Relaxed structures from a DFT study of Ti substituting for Al at the Σ3 (112)[1-10] symmetric tilt grain boundary in CsCl-type RhAl

They can include metastable forms and reference structures, such as a clean host or a free molecule. Learned potentials proposed many of the starting structures, and made any amorphous part.

A periodic cell (Al95Rh96Ti), relaxed in r2SCAN with the first 24 atoms held:
192
Lattice="8.4246 5.159 0 -8.4246 5.159 0 0 0 29.5467" pbc="T T T"
Rh -2.107 2.631 0
Rh 2.106 2.631 0
Al -6.319 5.204 0
Al -2.106 5.204 0
Al 2.106 5.204 0
Al 6.318 5.204 0
Rh -2.106 7.79 0
Rh 2.106 7.79 0
Al 0 1.769 1.339
Al -4.212 6.928 1.339
Al 0 6.928 1.339
Al 4.212 6.928 1.339
Rh -4.213 4.329 1.374
Rh 0 4.329 1.374
Rh 4.213 4.329 1.374
Rh 0 9.488 1.374
Al 0 1.769 28.207
Rh -4.213 4.329 28.173
Rh 0 4.329 28.173
Rh 4.213 4.329 28.173
Al -4.212 6.928 28.207
Al 0 6.928 28.207
Al 4.212 6.928 28.207
Rh 0 9.488 28.173
Al -2.105 3.461 2.479
Al 2.107 3.461 2.479
Rh -6.318 6.054 2.509
Rh -2.105 6.054 2.509
Rh 2.107 6.054 2.509
Rh 6.319 6.054 2.509
Al -2.105 8.62 2.479
Al 2.107 8.62 2.48
Al 0.002 0.019 3.725
Al -4.21 5.177 3.725
Al 0.002 5.177 3.725
Al 4.214 5.178 3.725
Rh -4.211 2.592 3.774
Rh 0.002 2.592 3.774
Rh 4.213 2.592 3.773
Rh 0.002 7.751 3.773
Al -2.104 1.728 4.942
Al 2.109 1.728 4.942
Al -2.104 6.886 4.94
Al 2.109 6.887 4.942
Rh -6.315 4.312 4.952
Rh -2.103 4.312 4.952
Rh 2.109 4.312 4.953
Rh 6.321 4.312 4.952
Rh 0.004 0.863 6.174
Al -4.209 3.449 6.172
Al 0.004 3.449 6.172
Al 4.215 3.449 6.17
Rh -4.208 6.022 6.173
Rh 0.004 6.022 6.173
Rh 4.216 6.022 6.174
Al 0.004 8.608 6.17
Rh -2.101 2.584 7.383
Rh 2.111 2.583 7.384
Al -6.313 5.162 7.383
Al -2.101 5.162 7.382
Al 2.11 5.163 7.383
Al 6.323 5.163 7.38
Rh -2.101 7.741 7.379
Rh 2.111 7.742 7.384
Al 0.006 1.717 8.595
Rh -4.207 4.303 8.595
Rh 0.006 4.303 8.595
Rh 4.217 4.303 8.592
Al -4.207 6.875 8.594
Al 0.006 6.875 8.594
Al 4.218 6.876 8.595
Rh 0.007 9.462 8.592
Al -2.099 3.437 9.824
Al 2.114 3.438 9.825
Rh -6.31 6.013 9.817
Rh -2.099 6.011 9.812
Rh 2.112 6.013 9.817
Rh 6.325 6.012 9.809
Al -2.099 8.593 9.807
Al 2.113 8.597 9.825
Rh 0.011 2.572 10.998
Al -4.204 5.147 11.042
Al 0.007 5.147 11.042
Al 4.218 5.148 11.038
Rh -4.2 7.735 10.993
Rh 0.004 7.735 10.993
Rh 4.217 7.731 10.998
Al 0.009 10.307 11.038
Rh 6.327 4.263 12.244
Al -2.097 1.71 12.275
Al 2.121 1.707 12.287
Rh -6.311 4.273 12.262
Rh -2.098 4.271 12.259
Rh 2.116 4.273 12.262
Al -2.097 6.857 12.284
Al 2.109 6.866 12.287
Rh -0.008 0.831 13.404
Al -4.205 3.399 13.431
Al 0.01 3.399 13.431
Al 4.208 3.388 13.432
Rh -4.2 5.993 13.397
Rh 0.007 5.994 13.397
Rh 4.241 5.99 13.405
Al 0.022 8.548 13.432
Rh -2.095 2.543 14.773
Rh 2.103 2.532 14.773
Al -6.306 5.12 14.773
Al -2.095 5.12 14.773
Al 2.115 5.12 14.773
Ti 6.327 5.098 14.773
Rh -2.096 7.708 14.773
Rh 2.129 7.691 14.773
Rh -0.009 0.832 16.142
Al -4.205 3.4 16.115
Al 0.01 3.399 16.116
Al 4.208 3.389 16.114
Rh 4.24 5.991 16.142
Al 0.022 8.549 16.115
Rh -4.2 5.994 16.15
Rh 0.006 5.995 16.15
Al -2.097 1.711 17.272
Al 2.12 1.708 17.259
Rh -6.312 4.273 17.285
Rh -2.098 4.271 17.287
Rh 2.116 4.274 17.285
Rh 6.326 4.264 17.303
Al -2.098 6.858 17.263
Al 2.108 6.866 17.259
Rh 0.01 2.572 18.549
Al -4.204 5.148 18.505
Al 0.006 5.148 18.505
Al 4.218 5.148 18.509
Rh 4.217 7.732 18.548
Al 0.009 10.308 18.508
Rh -4.2 7.736 18.554
Rh 0.003 7.736 18.554
Al -2.099 3.437 19.723
Al 2.113 3.439 19.722
Rh -6.311 6.014 19.73
Rh -2.1 6.012 19.735
Rh 2.111 6.014 19.73
Rh 6.325 6.012 19.738
Al -2.1 8.594 19.74
Al 2.112 8.598 19.722
Al 0.006 1.718 20.952
Rh -4.207 4.303 20.952
Rh 0.006 4.303 20.952
Rh 4.216 4.303 20.955
Al -4.207 6.875 20.953
Al 0.006 6.875 20.953
Al 4.218 6.877 20.951
Rh 0.007 9.463 20.955
Rh -2.101 2.584 22.164
Rh 2.111 2.583 22.162
Al -6.313 5.163 22.164
Al -2.102 5.162 22.165
Al 2.11 5.163 22.164
Al 6.323 5.163 22.167
Rh -2.102 7.742 22.167
Rh 2.111 7.742 22.162
Rh 0.004 0.863 23.373
Al -4.209 3.45 23.375
Al 0.003 3.45 23.375
Al 4.215 3.449 23.376
Rh -4.209 6.022 23.374
Rh 0.004 6.022 23.374
Rh 4.216 6.022 23.373
Al 0.004 8.608 23.376
Al -2.104 1.728 24.605
Al 2.109 1.728 24.604
Rh -6.316 4.312 24.594
Rh -2.104 4.312 24.595
Rh 2.109 4.312 24.594
Rh 6.321 4.312 24.595
Al -2.104 6.887 24.606
Al 2.109 6.887 24.604
Al 0.002 0.019 25.822
Rh -4.211 2.592 25.773
Rh 0.002 2.592 25.773
Rh 4.213 2.593 25.773
Al -4.21 5.178 25.822
Al 0.002 5.177 25.822
Al 4.214 5.178 25.822
Rh 0.002 7.751 25.773
Rh -6.317 6.055 27.037
Rh -2.105 6.054 27.038
Rh 2.107 6.054 27.037
Rh 6.319 6.055 27.038
Al -2.105 3.461 27.067
Al 2.107 3.461 27.067
Al -2.105 8.62 27.067
Al 2.107 8.62 27.067

A periodic cell (Al95Rh96Ti), relaxed in r2SCAN with the first 24 atoms held:
192
Lattice="8.4246 5.159 0 -8.4246 5.159 0 0 0 29.5467" pbc="T T T"
Rh -2.107 2.631 0
Rh 2.106 2.631 0
Al -6.319 5.204 0
Al -2.106 5.204 0
Al 2.106 5.204 0
Al 6.318 5.204 0
Rh -2.106 7.79 0
Rh 2.106 7.79 0
Al 0 1.769 1.339
Al -4.212 6.928 1.339
Al 0 6.928 1.339
Al 4.212 6.928 1.339
Rh -4.213 4.329 1.374
Rh 0 4.329 1.374
Rh 4.213 4.329 1.374
Rh 0 9.488 1.374
Al 0 1.769 28.207
Rh -4.213 4.329 28.173
Rh 0 4.329 28.173
Rh 4.213 4.329 28.173
Al -4.212 6.928 28.207
Al 0 6.928 28.207
Al 4.212 6.928 28.207
Rh 0 9.488 28.173
Al -2.105 3.461 2.479
Al 2.107 3.461 2.48
Rh -6.317 6.054 2.509
Rh -2.105 6.054 2.508
Rh 2.107 6.055 2.508
Rh 6.319 6.054 2.509
Al -2.105 8.62 2.479
Al 2.107 8.62 2.48
Al 0.002 0.019 3.725
Al -4.211 5.178 3.725
Al 0.002 5.178 3.725
Al 4.214 5.178 3.725
Rh -4.211 2.592 3.773
Rh 0.002 2.592 3.773
Rh 4.214 2.593 3.774
Rh 0.001 7.752 3.774
Al -2.103 1.729 4.942
Al 2.109 1.729 4.941
Al -2.103 6.888 4.941
Al 2.109 6.888 4.941
Rh -6.315 4.313 4.953
Rh -2.103 4.313 4.951
Rh 2.109 4.313 4.952
Rh 6.321 4.314 4.952
Rh 0.004 0.864 6.173
Al -4.209 3.449 6.17
Al 0.005 3.449 6.17
Al 4.216 3.451 6.172
Rh -4.208 6.023 6.173
Rh 0.005 6.024 6.173
Rh 4.216 6.023 6.173
Al 0.004 8.61 6.172
Rh -2.101 2.583 7.382
Rh 2.111 2.583 7.383
Al -6.314 5.164 7.383
Al -2.101 5.161 7.372
Al 2.111 5.163 7.383
Al 6.323 5.163 7.383
Rh -2.101 7.744 7.381
Rh 2.111 7.742 7.383
Al 0.005 1.718 8.595
Rh -4.206 4.302 8.59
Rh 0.005 4.303 8.59
Rh 4.217 4.305 8.595
Al -4.207 6.878 8.597
Al 0.007 6.878 8.597
Al 4.22 6.876 8.595
Rh 0.007 9.463 8.595
Al -2.099 3.438 9.824
Al 2.104 3.443 9.82
Rh -6.315 6.016 9.815
Rh -2.099 6.01 9.806
Rh 2.116 6.016 9.815
Rh 6.326 6.015 9.816
Al -2.099 8.597 9.827
Al 2.123 8.602 9.82
Rh -4.201 2.574 10.997
Rh 0.006 2.574 10.997
Rh 4.208 2.579 10.998
Al -4.208 5.146 11.038
Al 0.011 5.146 11.038
Al 4.218 5.148 11.044
Rh 0.02 7.739 10.998
Al 0.009 10.307 11.044
Al -2.097 1.7 12.294
Al 2.111 1.708 12.29
Rh -6.305 4.273 12.264
Rh -2.098 4.258 12.272
Rh 2.11 4.272 12.264
Rh 6.327 4.28 12.27
Ti -2.098 6.85 12.318
Al 2.119 6.867 12.29
Rh 0.011 0.838 13.4
Al -4.206 3.39 13.439
Al 0.011 3.391 13.438
Al 4.208 3.407 13.441
Rh -4.214 5.987 13.408
Rh 0.022 5.989 13.409
Rh 4.221 5.997 13.399
Al 0.021 8.566 13.44
Rh -2.095 2.53 14.778
Rh 2.117 2.535 14.78
Al -6.325 5.117 14.789
Al -2.096 5.11 14.792
Al 2.134 5.117 14.789
Al 6.328 5.121 14.784
Rh -2.094 7.693 14.784
Rh 2.118 7.695 14.78
Al -4.203 3.394 16.119
Al 0.008 3.394 16.119
Al 4.223 3.396 16.124
Al 0.007 8.555 16.124
Rh 0.007 0.835 16.156
Rh -4.206 5.994 16.154
Rh 0.012 5.993 16.154
Rh 4.223 5.995 16.156
Al -2.098 1.703 17.264
Al 2.113 1.704 17.262
Rh -6.309 4.27 17.291
Rh -2.098 4.268 17.29
Rh 2.113 4.27 17.291
Rh 6.326 4.268 17.296
Al -2.098 6.859 17.268
Al 2.116 6.863 17.262
Al -4.205 5.147 18.508
Al 0.007 5.147 18.508
Al 4.22 5.147 18.508
Al 0.007 10.306 18.508
Rh -4.205 2.574 18.555
Rh 0.008 2.574 18.555
Rh -4.206 7.732 18.556
Rh 0.009 7.732 18.555
Al -2.099 3.437 19.725
Al 2.112 3.437 19.725
Rh -6.312 6.011 19.733
Rh -2.1 6.011 19.735
Rh 2.113 6.011 19.734
Rh 6.325 6.013 19.736
Al -2.099 8.596 19.726
Al 2.113 8.596 19.725
Al 0.006 1.716 20.954
Rh -4.207 4.302 20.955
Rh 0.005 4.302 20.955
Rh 4.218 4.302 20.955
Al -4.207 6.875 20.954
Al 0.006 6.875 20.954
Al 4.218 6.875 20.954
Rh 0.006 9.461 20.954
Rh -2.102 2.582 22.165
Rh 2.111 2.582 22.164
Al -6.314 5.161 22.165
Al -2.101 5.161 22.166
Al 2.111 5.161 22.165
Al 6.323 5.161 22.165
Rh -2.101 7.741 22.165
Rh 2.111 7.741 22.164
Rh 0.004 0.862 23.374
Al -4.209 3.448 23.376
Al 0.004 3.448 23.376
Al 4.216 3.448 23.376
Rh -4.208 6.021 23.374
Rh 0.004 6.021 23.374
Rh 4.216 6.021 23.374
Al 0.004 8.607 23.376
Al -2.103 1.727 24.605
Al 2.109 1.727 24.605
Rh -6.316 4.311 24.595
Rh -2.103 4.311 24.595
Rh 2.109 4.311 24.595
Rh 6.321 4.311 24.595
Al -2.104 6.886 24.605
Al 2.109 6.886 24.605
Al 0.002 0.018 25.822
Rh -4.211 2.591 25.773
Rh 0.002 2.591 25.773
Rh 4.214 2.592 25.773
Al -4.21 5.177 25.822
Al 0.002 5.177 25.822
Al 4.214 5.177 25.822
Rh 0.001 7.751 25.773
Rh -6.317 6.054 27.038
Rh -2.105 6.054 27.037
Rh 2.107 6.054 27.038
Rh 6.319 6.054 27.038
Al -2.105 3.461 27.067
Al 2.107 3.461 27.067
Al -2.105 8.62 27.067
Al 2.107 8.62 27.067

A periodic cell (Al95Rh96Ti), relaxed in r2SCAN with the first 24 atoms held:
192
Lattice="8.4246 5.159 0 -8.4246 5.159 0 0 0 29.5467" pbc="T T T"
Rh -2.107 2.631 0
Rh 2.106 2.631 0
Al -6.319 5.204 0
Al -2.106 5.204 0
Al 2.106 5.204 0
Al 6.318 5.204 0
Rh -2.106 7.79 0
Rh 2.106 7.79 0
Al 0 1.769 1.339
Al -4.212 6.928 1.339
Al 0 6.928 1.339
Al 4.212 6.928 1.339
Rh -4.213 4.329 1.374
Rh 0 4.329 1.374
Rh 4.213 4.329 1.374
Rh 0 9.488 1.374
Al 0 1.769 28.207
Rh -4.213 4.329 28.173
Rh 0 4.329 28.173
Rh 4.213 4.329 28.173
Al -4.212 6.928 28.207
Al 0 6.928 28.207
Al 4.212 6.928 28.207
Rh 0 9.488 28.173
Al -2.105 3.463 2.479
Al 2.107 3.463 2.479
Rh -6.318 6.056 2.509
Rh -2.105 6.056 2.509
Rh 2.107 6.056 2.509
Rh 6.319 6.056 2.509
Al -2.105 8.622 2.48
Al 2.107 8.622 2.479
Al 0.002 0.022 3.725
Al -4.21 5.181 3.724
Al 0.002 5.181 3.725
Al 4.214 5.181 3.725
Rh -4.211 2.596 3.773
Rh 0.001 2.595 3.774
Rh 4.214 2.595 3.773
Rh 0.002 7.754 3.773
Al -2.104 1.733 4.942
Al 2.109 1.733 4.942
Al -2.103 6.892 4.942
Al 2.109 6.892 4.942
Rh -6.315 4.317 4.951
Rh -2.103 4.317 4.952
Rh 2.109 4.317 4.952
Rh 6.321 4.317 4.952
Rh 0.004 0.869 6.173
Al -4.208 3.456 6.171
Al 0.004 3.456 6.171
Al 4.216 3.456 6.17
Rh -4.208 6.028 6.172
Rh 0.004 6.028 6.173
Rh 4.216 6.028 6.173
Al 0.004 8.615 6.17
Rh -2.101 2.591 7.382
Rh 2.111 2.591 7.382
Al -6.314 5.169 7.381
Al -2.101 5.17 7.382
Al 2.111 5.17 7.383
Al 6.323 5.171 7.382
Rh -2.101 7.75 7.382
Rh 2.111 7.75 7.382
Al 0.007 1.727 8.593
Rh -4.206 4.312 8.592
Rh 0.005 4.312 8.593
Rh 4.218 4.309 8.593
Al -4.206 6.885 8.591
Al 0.005 6.886 8.594
Al 4.218 6.885 8.595
Rh 0.007 9.471 8.593
Al -2.1 3.447 9.823
Al 2.113 3.448 9.823
Rh -6.306 6.024 9.813
Rh -2.104 6.025 9.813
Rh 2.111 6.024 9.811
Rh 6.328 6.024 9.811
Al -2.099 8.607 9.823
Al 2.115 8.606 9.822
Rh -4.204 2.59 10.995
Rh 0.006 2.586 10.992
Rh 4.22 2.593 11.016
Al -8.403 5.165 11.035
Al -4.204 5.159 11.041
Al -0.007 5.165 11.035
Al 4.22 5.165 11.03
Rh 0.011 7.745 10.991
Al -2.092 1.717 12.286
Al 2.11 1.713 12.29
Rh -6.31 4.278 12.258
Rh -2.097 4.278 12.259
Rh 2.093 4.288 12.252
Rh 6.349 4.288 12.253
Al -2.092 6.872 12.289
Al 2.11 6.877 12.286
Rh 0.013 0.85 13.395
Al -4.203 3.415 13.435
Al 0.001 3.408 13.436
Rh -4.202 6.004 13.393
Rh 0.007 6.01 13.395
Rh 4.222 6.009 13.381
Al 0.016 8.568 13.437
Ti 4.22 3.445 13.484
Rh -2.097 2.545 14.772
Rh 2.101 2.552 14.785
Al -6.308 5.131 14.777
Al -2.096 5.131 14.777
Al 2.098 5.132 14.781
Al 6.346 5.132 14.78
Rh -2.08 7.711 14.785
Rh 2.118 7.704 14.771
Al -4.204 3.382 16.113
Al 0.002 3.388 16.121
Rh -4.204 5.993 16.148
Rh 4.221 5.967 16.14
Al 0.016 8.547 16.121
Rh 0.004 0.827 16.157
Al 4.221 3.376 16.185
Rh 0.014 5.986 16.157
Al -2.102 1.693 17.254
Al 2.11 1.691 17.261
Rh -6.307 4.26 17.288
Rh -2.102 4.26 17.287
Rh 2.107 4.256 17.3
Rh 6.333 4.256 17.299
Al -2.094 6.85 17.262
Al 2.119 6.851 17.255
Al -4.205 5.136 18.502
Al 0.004 5.137 18.508
Al 4.219 5.136 18.506
Rh 4.22 7.716 18.545
Al 0.01 10.296 18.508
Rh 0.005 2.563 18.555
Rh -4.205 7.716 18.569
Rh 0.01 7.722 18.555
Al -2.1 3.427 19.721
Al 2.11 3.428 19.727
Rh -6.312 6.002 19.735
Rh -2.1 6.002 19.735
Rh 2.113 6.004 19.733
Rh 6.324 6.003 19.732
Al -2.097 8.587 19.727
Al 2.113 8.586 19.721
Rh -4.207 4.291 20.95
Al 0.005 1.708 20.953
Rh 0.005 4.294 20.955
Rh 4.218 4.294 20.956
Al -4.207 6.864 20.96
Al 0.006 6.867 20.953
Al 4.218 6.865 20.951
Rh 0.005 9.453 20.954
Rh -2.102 2.575 22.163
Rh 2.11 2.575 22.166
Al -6.314 5.154 22.164
Al -2.101 5.154 22.164
Al 2.111 5.155 22.164
Al 6.323 5.155 22.164
Rh -2.101 7.734 22.165
Rh 2.111 7.734 22.163
Rh 0.003 0.856 23.374
Al -4.209 3.442 23.374
Al 0.003 3.443 23.375
Al 4.216 3.443 23.376
Rh -4.209 6.013 23.374
Rh 0.004 6.015 23.374
Rh 4.216 6.015 23.374
Al 0.004 8.602 23.375
Al -2.104 1.723 24.604
Al 2.108 1.723 24.605
Rh -6.316 4.307 24.595
Rh -2.104 4.307 24.594
Rh 2.109 4.307 24.595
Rh 6.321 4.307 24.595
Al -2.103 6.882 24.605
Al 2.109 6.882 24.604
Al 0.002 0.015 25.821
Rh -4.211 2.589 25.773
Rh 0.001 2.589 25.773
Rh 4.214 2.588 25.773
Al -4.21 5.174 25.822
Al 0.002 5.174 25.821
Al 4.214 5.174 25.821
Rh 0.002 7.748 25.773
Rh -6.317 6.052 27.038
Rh -2.105 6.052 27.038
Rh 2.107 6.053 27.038
Rh 6.319 6.053 27.038
Al -2.105 3.459 27.067
Al 2.107 3.459 27.067
Al -2.105 8.618 27.067
Al 2.107 8.618 27.067

A slab (Al95Rh96Ti), relaxed in r2SCAN with the first 24 atoms held:
192
Lattice="8.4246 5.159 0 -8.4246 5.159 0 0 0 41.01" pbc="T T F"
Rh -4.213 4.344 18.525
Rh 0 4.344 18.525
Rh 4.213 4.344 18.525
Rh 0 9.503 18.525
Al 0 1.785 18.557
Al -4.212 6.944 18.557
Al 0 6.944 18.557
Al 4.212 6.944 18.557
Rh -2.107 2.648 19.896
Rh 2.106 2.648 19.896
Al -6.319 5.22 19.896
Al -2.106 5.22 19.896
Al 2.106 5.22 19.896
Al 6.318 5.22 19.896
Rh -2.106 7.807 19.896
Rh 2.106 7.807 19.896
Al 0 1.784 21.236
Al -4.212 6.943 21.236
Al 0 6.943 21.236
Al 4.212 6.943 21.236
Rh -4.213 4.344 21.27
Rh 0 4.344 21.27
Rh 4.213 4.344 21.27
Rh 0 9.503 21.27
Al -4.218 3.422 6.513
Al -0.006 3.421 6.513
Al 4.206 3.422 6.513
Al -0.006 8.581 6.513
Rh -0.006 0.832 6.587
Rh -4.218 5.991 6.587
Rh -0.006 5.991 6.587
Rh 4.206 5.991 6.587
Al -2.113 1.674 7.526
Al 2.099 1.674 7.526
Al -2.113 6.833 7.526
Al 2.099 6.833 7.526
Rh -6.325 4.23 7.651
Rh -2.112 4.23 7.651
Rh 2.1 4.23 7.651
Rh 6.312 4.23 7.651
Rh -0.008 2.567 8.915
Al -4.22 5.153 8.857
Al -0.008 5.153 8.857
Al 4.205 5.153 8.857
Rh -4.22 7.726 8.915
Rh -0.008 7.726 8.915
Rh 4.204 7.726 8.915
Al -0.008 10.312 8.857
Al -2.114 3.44 10.038
Al 2.099 3.439 10.038
Al -2.114 8.598 10.038
Al 2.099 8.598 10.038
Rh -6.326 6.022 10.101
Rh -2.114 6.022 10.101
Rh 2.099 6.022 10.101
Rh 6.311 6.023 10.101
Al -0.007 1.721 11.294
Rh -4.219 4.3 11.304
Rh -0.007 4.3 11.304
Rh 4.205 4.3 11.304
Al -4.219 6.88 11.294
Al -0.007 6.88 11.294
Al 4.206 6.88 11.294
Rh -0.007 9.459 11.304
Rh -2.112 2.599 12.522
Rh 2.1 2.599 12.522
Al -6.324 5.171 12.501
Al -2.112 5.171 12.501
Al 2.1 5.171 12.501
Al 6.313 5.171 12.501
Rh -2.112 7.758 12.522
Rh 2.1 7.758 12.522
Rh -0.005 0.874 13.721
Al -4.217 3.461 13.721
Al -0.005 3.461 13.721
Al 4.207 3.461 13.721
Rh -4.217 6.032 13.721
Rh -0.005 6.032 13.721
Rh 4.207 6.032 13.721
Al -0.005 8.62 13.721
Al -2.11 1.742 14.948
Al 2.103 1.742 14.948
Rh -6.322 4.329 14.945
Rh -2.11 4.329 14.945
Rh 2.103 4.329 14.945
Rh 6.315 4.329 14.945
Al -2.11 6.901 14.947
Al 2.103 6.901 14.947
Rh -4.215 2.606 16.123
Rh -0.003 2.606 16.123
Rh 4.21 2.606 16.123
Rh -0.002 7.765 16.123
Al -0.003 0.033 16.169
Al -4.215 5.192 16.169
Al -0.003 5.192 16.169
Al 4.21 5.192 16.169
Al -2.107 3.476 17.413
Al 2.105 3.476 17.413
Rh -6.32 6.069 17.387
Rh -2.107 6.069 17.387
Rh 2.105 6.069 17.387
Rh 6.317 6.069 17.387
Al -2.107 8.635 17.413
Al 2.105 8.635 17.413
Al -2.107 3.476 22.377
Al 2.106 3.476 22.377
Rh -6.32 6.069 22.407
Rh -2.108 6.069 22.406
Rh 2.105 6.069 22.407
Rh 6.317 6.069 22.407
Al -2.107 8.635 22.377
Al 2.105 8.635 22.377
Al -0.002 0.034 23.625
Al -4.215 5.193 23.625
Al -0.003 5.193 23.625
Al 4.21 5.193 23.625
Rh -4.215 2.608 23.671
Rh -0.002 2.608 23.671
Rh 4.21 2.609 23.672
Rh -0.003 7.768 23.672
Al -2.11 1.743 24.842
Al 2.103 1.743 24.841
Al -2.11 6.902 24.84
Al 2.103 6.902 24.841
Rh -6.322 4.327 24.852
Rh -2.11 4.326 24.851
Rh 2.103 4.327 24.852
Rh 6.315 4.327 24.852
Rh -0.005 0.881 26.072
Al -4.218 3.464 26.075
Al -0.004 3.464 26.075
Al 4.208 3.465 26.075
Rh -4.217 6.04 26.071
Rh -0.005 6.04 26.071
Rh 4.207 6.04 26.071
Al -0.005 8.624 26.076
Rh -2.112 2.595 27.282
Rh 2.101 2.594 27.282
Al -6.324 5.175 27.282
Al -2.112 5.174 27.276
Al 2.1 5.175 27.282
Al 6.312 5.176 27.283
Rh -2.112 7.755 27.28
Rh 2.099 7.753 27.282
Al -0.007 1.731 28.511
Rh -4.219 4.316 28.488
Rh -0.007 4.316 28.488
Rh 4.204 4.319 28.49
Al -4.218 6.889 28.513
Al -0.008 6.889 28.513
Al 4.206 6.89 28.511
Rh -0.006 9.478 28.491
Al -2.114 3.443 29.719
Al 2.09 3.443 29.713
Rh -6.326 6.021 29.706
Rh -2.114 6.013 29.693
Rh 2.097 6.02 29.705
Rh 6.31 6.019 29.708
Al -2.114 8.594 29.718
Al 2.106 8.603 29.712
Rh -0.011 2.581 30.91
Rh 4.199 2.588 30.911
Rh -0.005 7.746 30.91
Rh 4.205 7.741 30.91
Al -4.221 5.158 30.978
Al -0.009 5.157 30.977
Al 4.199 5.159 30.973
Al 8.419 5.158 30.973
Rh -6.33 4.28 32.099
Rh -2.115 4.277 32.115
Rh 2.098 4.28 32.099
Rh 6.308 4.293 32.106
Al -2.116 1.717 32.155
Al 2.096 1.708 32.154
Ti -2.115 6.875 32.245
Al 2.098 6.867 32.152
Rh -0.013 0.788 33.358
Rh -4.244 5.923 33.385
Rh 0.016 5.924 33.383
Rh 4.207 5.946 33.358
Al -4.223 3.378 33.499
Al -0.008 3.378 33.501
Al 4.195 3.389 33.505
Al -0.001 8.549 33.504
Rh -2.116 2.538 34.436
Rh 2.096 2.525 34.429
Rh 2.099 7.684 34.428
Al -6.367 5.112 34.518
Al -2.114 5.102 34.544
Al 2.138 5.112 34.519
Al 6.309 5.158 34.495
Rh -2.114 7.671 34.455
